Relaxed surfaces of SiAl2S2 (P-3m1)

Miller indices refer to the conventional cell with roughly a = 3.6 Å, c = 18.9 Å. A slab's termination, or an adsorbate's site, needn't be the most stable one. Unless it was free, the lattice is the bulk crystal's, which may come from another functional.

A (0001) slab (4 Al, 4 S and 2 Si atoms), relaxed in r2SCAN+D4 with the first 3 atoms held:
10
Lattice="3.64 0 0 -1.82 3.1523 0 0 0 29.5385" pbc="T T F"
Al 0 2.102 13.711
S 1.82 1.051 14.705
S 0 2.102 17.991
S 0 2.102 6.958
Al 1.82 1.051 7.954
Si 1.82 1.051 10.388
Si 0 2.102 11.278
Al 0 0 18.998
Al 0 0 21.571
S 1.82 1.051 22.581

A (11-23) slab (28 Al, 28 S and 14 Si atoms), relaxed in r2SCAN+D4:
70
Lattice="6.3046 0 0 3.1523 19.6775 0 0 0 25.9121" pbc="T T F"
S 5.326 7.566 7.09
Si 2.947 0.209 7.365
S 8.374 15.37 7.558
Al 3.469 8.374 7.823
S 4.337 3.821 7.874
Al 2.634 2.49 7.994
Si 4.18 18.761 8.144
Al 3.888 16.372 8.178
S 7.261 11.783 8.402
Si 5.108 0.005 8.493
Al 2.828 10.728 8.544
S 2.093 6.868 8.836
Al 6.29 7.893 9.108
Al 5.307 2.352 9.241
S 5.222 14.925 9.329
Al 7.364 15.84 9.491
S 1.13 3.21 9.569
Al 6.301 10.362 9.873
Si 7.378 18.227 10.102
S 4.199 11.377 10.241
Si 5.196 19.082 10.287
S 5.256 6.371 10.571
Al 3.167 7.333 10.87
Al 2.131 1.732 11.048
S 8.356 14.441 11.091
S 4.243 2.646 11.323
Al 4.159 15.341 11.362
Al 3.139 9.828 11.645
S 7.356 10.8 11.929
Si 4.201 17.709 11.945
Si 8.381 18.586 12.165
S 2.085 5.864 12.279
Al 6.287 6.847 12.575
Al 5.28 1.244 12.814
S 5.223 13.945 12.852
S 1.082 2.197 13.06
Al 7.329 14.898 13.098
Al 6.322 9.296 13.337
S 4.22 10.279 13.633
Si 7.38 17.234 13.747
S 5.254 5.342 13.983
Si 5.256 18.111 13.967
Al 3.166 6.314 14.267
Al 2.146 0.801 14.55
S 8.366 13.497 14.589
S 4.253 1.701 14.821
Al 4.174 14.41 14.864
Al 3.138 8.81 15.042
S 7.354 9.772 15.341
Si 4.261 16.739 15.625
S 2.105 4.765 15.671
Si 8.383 17.593 15.81
Al 6.309 5.78 16.039
S 5.174 12.932 16.343
Al 5.246 0.303 16.421
S 1.082 1.218 16.584
Al 7.302 13.791 16.671
Al 6.32 8.25 16.804
S 4.211 9.274 17.076
Al 3.476 5.414 17.368
Si 7.501 16.138 17.419
S 5.348 4.36 17.51
Al 5.569 19.448 17.734
Si 5.277 17.06 17.768
Al 3.671 13.653 17.918
S 8.272 12.322 18.038
Al 2.835 7.768 18.09
S 4.236 0.772 18.354
Si 3.358 15.934 18.547
S 7.283 8.577 18.822

A (10-18) slab (24 Al, 24 S and 12 Si atoms), relaxed in r2SCAN+D4 with the first 38 atoms held:
60
Lattice="3.64 0 0 0 31.5178 0 0 0 30.2012" pbc="T T F"
S 1.82 19.837 12.005
Al 0 2.886 12.167
Si 1.82 6.868 12.223
Al 0 21.282 12.18
Si 0 8.244 12.306
Al 1.82 25.348 12.348
Al 1.82 12.226 12.362
S 0 26.793 12.524
S 0 0.609 12.632
S 0 11.981 13.787
S 0 17.315 13.896
Al 1.82 0.364 14.058
Si 0 4.346 14.113
Al 1.82 18.76 14.071
Si 1.82 5.722 14.197
Al 0 22.825 14.239
Al 0 9.703 14.253
S 1.82 24.27 14.415
S 1.82 29.605 14.523
S 1.82 9.458 15.678
S 1.82 14.793 15.786
Al 0 29.36 15.948
Si 1.82 1.823 16.004
Al 0 16.238 15.962
Si 0 3.199 16.088
Al 1.82 7.181 16.144
Al 1.82 20.303 16.13
S 0 21.748 16.306
S 0 27.082 16.414
S 0 6.936 17.569
S 0 12.27 17.677
Al 1.82 26.837 17.839
Al 1.82 13.715 17.853
Si 0 30.819 17.895
Si 1.82 0.677 17.979
Al 0 4.659 18.034
Al 0 17.781 18.021
S 1.82 19.226 18.196
S 1.82 8.147 6.931
Al 0 7.77 8.1
S 0 5.564 8.897
S 0 22.18 9.974
Si 0 9.306 10.097
Al 1.82 5.384 10.269
Al 1.82 23.43 10.664
S 1.82 3.11 10.77
Si 1.82 10.41 10.84
S 1.82 4.437 19.431
Si 1.82 28.627 19.397
Al 0 10.948 19.641
S 1.82 9.72 19.74
Al 1.82 2.163 19.93
Al 1.82 15.361 19.862
S 0 16.782 20.115
Si 0 29.753 20.102
S 0 1.98 21.303
Al 0 12.94 21.307
S 1.82 14.263 21.955
Al 0 31.292 22.101
S 1.82 30.918 23.27

A (01-14) slab (20 Al, 20 S and 10 Si atoms), relaxed in r2SCAN+D4 with the first 25 atoms held:
50
Lattice="3.64 0 0 0 22.7242 0 0 0 29.9028" pbc="T T F"
S 0 18.337 12.13
S 0 14.436 12.205
Si 1.82 0.954 12.356
Al 0 10.292 12.443
Al 1.82 19.746 12.453
Al 0 4.727 13.629
Al 1.82 14.181 13.638
Si 0 0.795 13.725
S 1.82 10.037 13.876
S 1.82 6.137 13.952
S 1.82 16.186 14.828
S 1.82 20.086 14.752
Si 0 2.703 14.979
Al 1.82 12.041 15.066
Al 0 21.495 15.075
Si 1.82 2.544 16.348
Al 1.82 6.477 16.251
Al 0 15.931 16.261
S 0 11.786 16.499
S 0 7.886 16.574
S 0 21.835 17.375
S 0 17.935 17.45
Si 1.82 4.453 17.601
Al 1.82 0.52 17.698
Al 0 13.79 17.688
S 0 10.743 7.026
Al 1.82 10.89 8.254
S 1.82 2.894 8.687
Al 0 1.546 8.992
S 1.82 12.807 9.606
Si 0 22.064 9.711
Al 1.82 9.07 10.105
Al 0 12.47 10.976
Si 1.82 21.715 11.015
Al 1.82 3.047 11.067
S 0 4.461 11.343
S 0 8.217 11.311
Al 1.82 17.147 18.696
Al 0 8.585 18.811
Si 0 4.392 19.065
S 1.82 13.468 19.064
S 1.82 9.727 19.256
S 1.82 0.847 19.98
Si 0 6.498 20.195
Al 0 2.263 20.303
Al 1.82 15.308 20.525
Si 1.82 5.896 21.408
S 0 15.366 21.758
Al 1.82 3.735 22.272
S 0 2.429 22.689
